Relaxed structures from a DFT study of imidazole adsorbed on hydroxylated monoclinic HfO2(-111), with 2.3 terminal OH and 2.3 bridging OH per nm²

They can include metastable forms and reference structures, such as a clean host or a free molecule. Learned potentials proposed many of the starting structures, and made any amorphous part.

A slab (C3H16Hf36N2O78), relaxed in r2SCAN+rVV10 with the first 45 atoms held:
135
Lattice="11.8704 0 0 -4.9449 11.0328 0 0 0 32" pbc="T T F"
H 5.751 0.775 5.004
H 0.148 4.439 5
H 6.411 8.122 5.001
O 6.536 0.742 5.556
O 0.933 4.409 5.553
O 7.196 8.091 5.554
H 7.313 2.317 5.789
H 1.708 5.995 5.787
H -3.897 9.674 5.787
O 7.827 3.063 6.194
O 2.221 6.74 6.193
O -3.384 10.418 6.194
O 10.59 0.437 6.717
O 4.985 4.115 6.717
O -0.62 7.793 6.717
O 4.18 0.523 6.891
O -1.425 4.201 6.891
O 4.84 7.878 6.891
O 1.743 1.992 7.309
Hf 9.5 2.307 7.263
O 8.008 5.67 7.308
Hf 3.895 5.984 7.263
O 2.403 9.348 7.307
Hf -1.71 9.662 7.263
Hf 6.26 0.164 7.485
O 8.253 0.694 7.528
Hf 3.756 2.563 7.468
Hf 0.655 3.841 7.484
O 2.648 4.372 7.528
Hf -1.849 6.241 7.467
Hf 6.92 7.519 7.484
O -2.957 8.05 7.527
Hf 4.416 9.918 7.467
Hf 0.508 0.409 7.787
Hf 6.774 4.087 7.787
Hf 1.168 7.764 7.787
O 5.817 2.115 8.188
O 0.213 5.793 8.187
O 6.478 9.47 8.187
O -0.555 2.245 8.378
O 5.71 5.923 8.378
O 0.104 9.6 8.378
O 8.502 3.201 8.729
O 2.897 6.879 8.728
O -2.708 10.556 8.728
O 3.7 2.766 9.436
O -1.908 6.436 9.432
O 4.355 10.117 9.432
O 6.614 0.149 9.79
O 1.006 3.826 9.794
O 7.272 7.502 9.784
O 0.205 0.304 9.943
O 6.471 3.975 9.938
O 0.863 7.651 9.935
Hf 5.492 1.979 10.296
Hf -0.112 5.651 10.293
Hf 6.152 9.332 10.29
Hf 5.994 5.952 10.541
Hf 0.392 9.629 10.544
O 4.228 0.414 10.622
Hf -0.271 2.281 10.588
O -1.38 4.09 10.624
O 4.885 7.765 10.618
O 9.624 1.678 10.685
O 4.018 5.356 10.674
O -1.586 9.039 10.67
Hf -2.701 10.857 10.748
Hf 8.52 3.491 10.754
Hf 2.905 7.168 10.751
Hf 8.359 0.113 10.983
Hf 2.753 3.795 10.989
Hf -2.848 7.48 10.973
O 8.034 5.468 11.35
O 1.777 1.799 11.354
O 2.426 9.139 11.352
O 7.243 1.956 11.511
O 1.626 5.628 11.513
O -3.977 9.314 11.495
O 4.557 3.009 11.847
O -1.05 6.686 11.839
O 5.205 10.351 11.836
O -0.279 2.532 12.618
O 5.978 6.201 12.576
O 0.374 9.874 12.577
O 3.199 7.192 12.926
O -2.408 10.875 12.917
O 8.82 3.538 12.956
O 2.435 3.664 13.087
O -3.186 7.355 13.054
O 3.06 10.988 13.071
Hf 1.455 1.681 13.506
Hf 7.733 5.362 13.484
Hf 2.131 9.031 13.509
O 5.605 1.388 13.741
O 6.261 8.724 13.741
Hf 7.608 1.916 13.791
Hf 4.502 3.205 13.808
O -0.02 5.074 13.798
Hf 1.981 5.597 13.816
Hf -1.109 6.913 13.795
Hf -3.623 9.283 13.793
Hf 5.151 10.551 13.794
O 0.243 0.078 14.018
O 6.517 3.769 14.018
Hf 5.002 7.135 14.038
O 0.906 7.449 14.012
Hf -0.6 10.828 14.028
Hf -1.282 3.502 14.16
O 9.663 1.496 14.328
O 4.064 5.242 14.427
O -1.553 8.929 14.418
O -2.366 5.424 14.545
O 3.275 1.66 14.568
O 3.922 9.007 14.58
O 0.489 2.689 15.101
O 6.694 6.382 15.115
O 1.075 10.07 15.102
H 0.987 3.437 15.518
H 7.208 7.159 15.471
H 1.595 10.823 15.488
O 7.332 1.345 15.739
O 7.975 8.675 15.734
O 1.731 5.02 15.758
H 8.155 1.242 16.226
H 2.559 4.971 16.243
H -3.067 8.622 16.22
N 9.908 3.397 16.386
H 8.392 4.901 16.55
H 11.049 1.691 16.979
C 8.906 4.046 16.958
C 10.247 2.363 17.233
N 8.597 3.47 18.133
C 9.435 2.395 18.326
H 7.841 3.753 18.733
H 9.382 1.775 19.203

A slab (C3H16Hf36N2O78), relaxed in r2SCAN+rVV10 with the first 45 atoms held:
135
Lattice="11.8704 0 0 -4.9449 11.0328 0 0 0 32" pbc="T T F"
H 5.751 0.775 5.004
H 0.148 4.439 5
H 6.411 8.122 5.001
O 6.536 0.742 5.556
O 0.933 4.409 5.553
O 7.196 8.091 5.554
H 7.313 2.317 5.789
H 1.708 5.995 5.787
H -3.897 9.674 5.787
O 7.827 3.063 6.194
O 2.221 6.74 6.193
O -3.384 10.418 6.194
O 10.59 0.437 6.717
O 4.985 4.115 6.717
O -0.62 7.793 6.717
O 4.18 0.523 6.891
O -1.425 4.201 6.891
O 4.84 7.878 6.891
O 1.743 1.992 7.309
Hf 9.5 2.307 7.263
O 8.008 5.67 7.308
Hf 3.895 5.984 7.263
O 2.403 9.348 7.307
Hf -1.71 9.662 7.263
Hf 6.26 0.164 7.485
O 8.253 0.694 7.528
Hf 3.756 2.563 7.468
Hf 0.655 3.841 7.484
O 2.648 4.372 7.528
Hf -1.849 6.241 7.467
Hf 6.92 7.519 7.484
O -2.957 8.05 7.527
Hf 4.416 9.918 7.467
Hf 0.508 0.409 7.787
Hf 6.774 4.087 7.787
Hf 1.168 7.764 7.787
O 5.817 2.115 8.188
O 0.213 5.793 8.187
O 6.478 9.47 8.187
O -0.555 2.245 8.378
O 5.71 5.923 8.378
O 0.104 9.6 8.378
O 8.502 3.201 8.729
O 2.897 6.879 8.728
O -2.708 10.556 8.728
O 3.695 2.763 9.433
O -1.904 6.443 9.435
O 4.358 10.114 9.432
O 6.612 0.146 9.784
O 1.009 3.827 9.79
O 7.272 7.503 9.794
O 0.203 0.296 9.936
O 6.47 3.982 9.943
O 0.866 7.652 9.937
Hf 5.491 1.977 10.291
Hf -0.112 5.656 10.296
Hf 6.153 9.329 10.293
Hf -0.268 2.274 10.545
Hf 0.389 9.63 10.541
O 4.224 0.41 10.618
O -1.377 4.091 10.622
Hf 5.995 5.959 10.588
O 4.885 7.767 10.624
O 9.625 1.684 10.67
Hf 8.509 3.502 10.749
O 4.019 5.356 10.685
O -1.587 9.034 10.674
Hf 2.915 7.169 10.753
Hf -2.7 10.845 10.751
Hf 8.362 0.125 10.973
Hf 2.754 3.791 10.984
Hf -2.852 7.472 10.988
O 2.429 9.145 11.349
O 1.767 1.784 11.352
O 8.043 5.477 11.354
O 7.234 1.959 11.495
O 1.638 5.634 11.511
O -3.979 9.306 11.513
O 4.545 2.996 11.836
O -1.048 6.686 11.846
O 5.216 10.364 11.839
O -0.286 2.519 12.577
O 5.987 6.21 12.618
O 0.373 9.879 12.576
O 8.803 3.52 12.917
O -2.406 10.87 12.926
O 3.215 7.216 12.956
O 8.025 0.001 13.055
O 2.4 3.634 13.072
O -3.17 7.342 13.086
Hf 1.472 1.676 13.509
Hf 7.722 5.359 13.506
Hf 2.128 9.04 13.484
O 5.602 1.37 13.742
O 0.001 5.066 13.742
Hf 7.588 1.928 13.793
Hf 4.491 3.196 13.795
Hf 2.003 5.595 13.792
Hf -1.102 6.882 13.807
O 6.246 8.752 13.798
Hf -3.624 9.275 13.815
Hf 5.156 10.591 13.795
O 0.246 0.094 14.012
Hf -1.26 3.473 14.028
O 6.509 3.756 14.018
O 0.912 7.447 14.018
Hf -0.602 10.812 14.038
Hf 4.984 7.18 14.159
O 4.059 5.175 14.329
O 9.658 1.574 14.418
O -1.541 8.92 14.427
O 3.9 9.102 14.545
O 3.262 1.652 14.581
O -2.33 5.338 14.568
O 0.416 2.715 15.102
O 6.756 6.367 15.1
O 1.09 10.06 15.115
H 0.935 3.467 15.488
H 7.253 7.115 15.518
H 1.604 10.837 15.471
O 7.316 1.319 15.734
O 1.728 5.026 15.74
O -3.874 8.698 15.758
H 8.143 1.266 16.22
H 2.552 4.923 16.227
H -3.046 8.651 16.243
N 4.311 7.076 16.387
H 2.786 8.572 16.549
H 5.466 5.381 16.984
C 3.307 7.721 16.959
C 4.66 6.048 17.237
N 3.006 7.15 18.138
C 3.852 6.082 18.334
H 2.252 7.432 18.74
H 3.806 5.466 19.214

A slab (C3H16Hf36N2O78), relaxed in r2SCAN+rVV10 with the first 45 atoms held:
135
Lattice="11.8704 0 0 -4.9449 11.0328 0 0 0 32" pbc="T T F"
H 5.751 0.775 5.004
H 0.148 4.439 5
H 6.411 8.122 5.001
O 6.536 0.742 5.556
O 0.933 4.409 5.553
O 7.196 8.091 5.554
H 7.313 2.317 5.789
H 1.708 5.995 5.787
H -3.897 9.674 5.787
O 7.827 3.063 6.194
O 2.221 6.74 6.193
O -3.384 10.418 6.194
O 10.59 0.437 6.717
O 4.985 4.115 6.717
O -0.62 7.793 6.717
O 4.18 0.523 6.891
O -1.425 4.201 6.891
O 4.84 7.878 6.891
O 1.743 1.992 7.309
Hf 9.5 2.307 7.263
O 8.008 5.67 7.308
Hf 3.895 5.984 7.263
O 2.403 9.348 7.307
Hf -1.71 9.662 7.263
Hf 6.26 0.164 7.485
O 8.253 0.694 7.528
Hf 3.756 2.563 7.468
Hf 0.655 3.841 7.484
O 2.648 4.372 7.528
Hf -1.849 6.241 7.467
Hf 6.92 7.519 7.484
O -2.957 8.05 7.527
Hf 4.416 9.918 7.467
Hf 0.508 0.409 7.787
Hf 6.774 4.087 7.787
Hf 1.168 7.764 7.787
O 5.817 2.115 8.188
O 0.213 5.793 8.187
O 6.478 9.47 8.187
O -0.555 2.245 8.378
O 5.71 5.923 8.378
O 0.104 9.6 8.378
O 8.502 3.201 8.729
O 2.897 6.879 8.728
O -2.708 10.556 8.728
O 3.698 2.771 9.434
O -1.908 6.452 9.44
O 4.365 10.12 9.434
O 6.614 0.148 9.781
O 1.005 3.83 9.791
O 7.283 7.505 9.798
O 0.207 0.295 9.942
O 6.471 3.979 9.939
O 0.866 7.656 9.941
Hf 5.488 1.978 10.293
Hf -0.131 5.669 10.322
Hf 6.161 9.327 10.297
Hf -0.266 2.28 10.541
Hf 6.003 5.96 10.542
Hf 0.393 9.633 10.542
O 4.221 0.416 10.61
O -1.385 4.086 10.616
O 4.886 7.77 10.612
O 9.626 1.678 10.674
O 4.021 5.361 10.675
Hf 2.908 7.17 10.748
O -1.581 9.04 10.69
Hf 8.51 3.492 10.751
Hf -2.7 10.851 10.751
Hf 8.364 0.117 10.978
Hf 2.751 3.801 10.983
Hf -2.822 7.461 11.023
O 1.769 1.801 11.35
O 2.436 9.15 11.348
O 8.032 5.469 11.364
O 7.23 1.944 11.501
O 1.632 5.632 11.511
O -3.968 9.301 11.525
O 4.546 3.007 11.847
O -1.064 6.66 11.883
O 5.214 10.356 11.85
O -0.278 2.537 12.574
O 5.98 6.223 12.574
O 0.4 9.923 12.567
O 8.794 3.499 12.903
O 3.205 7.21 12.917
O -2.415 10.909 12.914
O 2.418 3.666 13.085
O -3.177 7.329 13.132
O 3.091 11.018 13.081
Hf 1.469 1.693 13.508
Hf 7.725 5.348 13.504
Hf 2.136 9.041 13.488
O 5.597 1.405 13.75
Hf 7.588 1.927 13.793
Hf 4.489 3.22 13.807
O -0.016 5.075 13.789
Hf 1.97 5.617 13.797
O 6.255 8.755 13.768
Hf -3.619 9.296 13.804
Hf 5.155 10.568 13.812
Hf -1.139 6.888 13.945
O 0.242 0.103 14.014
Hf -1.268 3.462 14.03
O 6.503 3.772 14.011
Hf 5.005 7.146 14.036
O 0.908 7.472 13.977
Hf -0.607 10.84 14.014
O 9.661 1.567 14.422
O 4.057 5.251 14.406
O -1.547 8.982 14.379
O 3.261 1.678 14.577
O 9.482 5.266 14.567
O 3.914 9.023 14.582
O 0.415 2.719 15.107
O 6.677 6.388 15.106
O 1.077 10.077 15.107
H 0.928 3.47 15.5
H 7.202 7.144 15.486
H 1.599 10.842 15.479
O 7.314 1.323 15.733
O 1.743 5.047 15.749
O -3.868 8.669 15.735
H 8.137 1.259 16.225
H 2.587 4.954 16.199
H -3.047 8.577 16.226
N -0.834 6.869 16.269
H 0.666 8.388 16.398
C 0.078 7.614 16.871
H -2.144 5.337 16.985
C -1.363 6.036 17.23
N 0.148 7.289 18.174
C -0.759 6.285 18.425
H 0.776 7.705 18.84
H -0.887 5.855 19.402

A slab (C3H16Hf36N2O78), relaxed in r2SCAN+rVV10 with the first 45 atoms held:
135
Lattice="11.8704 0 0 -4.9449 11.0328 0 0 0 32" pbc="T T F"
H 5.751 0.775 5.004
H 0.148 4.439 5
H 6.411 8.122 5.001
O 6.536 0.742 5.556
O 0.933 4.409 5.553
O 7.196 8.091 5.554
H 7.313 2.317 5.789
H 1.708 5.995 5.787
H -3.897 9.674 5.787
O 7.827 3.063 6.194
O 2.221 6.74 6.193
O -3.384 10.418 6.194
O 10.59 0.437 6.717
O 4.985 4.115 6.717
O -0.62 7.793 6.717
O 4.18 0.523 6.891
O -1.425 4.201 6.891
O 4.84 7.878 6.891
O 1.743 1.992 7.309
Hf 9.5 2.307 7.263
O 8.008 5.67 7.308
Hf 3.895 5.984 7.263
O 2.403 9.348 7.307
Hf -1.71 9.662 7.263
Hf 6.26 0.164 7.485
O 8.253 0.694 7.528
Hf 3.756 2.563 7.468
Hf 0.655 3.841 7.484
O 2.648 4.372 7.528
Hf -1.849 6.241 7.467
Hf 6.92 7.519 7.484
O -2.957 8.05 7.527
Hf 4.416 9.918 7.467
Hf 0.508 0.409 7.787
Hf 6.774 4.087 7.787
Hf 1.168 7.764 7.787
O 5.817 2.115 8.188
O 0.213 5.793 8.187
O 6.478 9.47 8.187
O -0.555 2.245 8.378
O 5.71 5.923 8.378
O 0.104 9.6 8.378
O 8.502 3.201 8.729
O 2.897 6.879 8.728
O -2.708 10.556 8.728
O 3.698 2.765 9.434
O -1.906 6.439 9.434
O 4.358 10.126 9.435
O 6.614 0.142 9.787
O 1.008 3.83 9.789
O 7.272 7.501 9.787
O 0.204 0.301 9.94
O 6.47 3.978 9.937
O 0.869 7.653 9.94
Hf 5.494 1.975 10.296
Hf -0.113 5.652 10.294
Hf 6.148 9.336 10.296
Hf 5.996 5.953 10.544
Hf 0.395 9.63 10.549
O 4.229 0.41 10.625
Hf -0.27 2.28 10.561
O -1.381 4.091 10.622
O 4.883 7.769 10.615
O 9.63 1.68 10.681
O 4.015 5.362 10.672
O -1.584 9.033 10.669
Hf -2.697 10.847 10.746
Hf 8.512 3.49 10.755
Hf 2.906 7.173 10.752
Hf 8.36 0.121 10.993
Hf 2.756 3.797 10.984
Hf -2.85 7.475 10.98
O 1.777 1.794 11.345
O 8.034 5.467 11.358
O 2.435 9.149 11.362
O 7.241 1.95 11.491
O 1.627 5.629 11.522
O -3.975 9.31 11.497
O 4.551 3.015 11.837
O -1.046 6.683 11.845
O 5.206 10.358 11.85
O -0.273 2.546 12.591
O 5.976 6.213 12.575
O 0.378 9.86 12.584
O 8.806 3.511 12.94
O 3.198 7.196 12.924
O -2.396 10.866 12.914
O 2.435 3.661 13.086
O -3.183 7.35 13.067
O 3.079 11.011 13.097
Hf 1.481 1.667 13.486
Hf 7.731 5.356 13.501
Hf 2.138 9.033 13.516
O 5.597 1.379 13.687
O 6.258 8.74 13.749
Hf 7.594 1.924 13.835
Hf 4.503 3.201 13.8
O 0.002 5.068 13.805
Hf 1.988 5.604 13.806
Hf -1.109 6.899 13.801
Hf -3.619 9.278 13.801
Hf 5.154 10.565 13.815
O 0.249 0.086 13.993
O 6.499 3.776 13.983
Hf 5.007 7.144 14.041
O 0.914 7.446 14.027
Hf -0.592 10.825 14.032
Hf -1.273 3.469 14.084
O 9.686 1.544 14.39
O 4.041 5.244 14.432
O -1.546 8.92 14.42
O -2.343 5.368 14.506
O 3.279 1.653 14.564
O 3.925 9.009 14.578
O 0.51 2.679 15.067
O 6.685 6.385 15.101
O 1.087 10.079 15.108
H 1.046 3.412 15.451
H 7.206 7.138 15.492
H 1.593 10.804 15.547
O 7.251 1.455 15.75
O 7.971 8.68 15.734
O 1.708 5.038 15.8
H -3.09 8.641 16.25
H 2.546 4.994 16.271
H 7.826 1.832 16.43
H -1.069 2.554 16.696
H 0.139 4.823 16.83
C -1.552 3.505 16.862
N 9.025 3.677 17.111
N -0.849 4.659 17.073
C 8.893 4.981 17.475
C -1.749 5.606 17.455
H 7.931 5.412 17.7
H -1.452 6.622 17.659
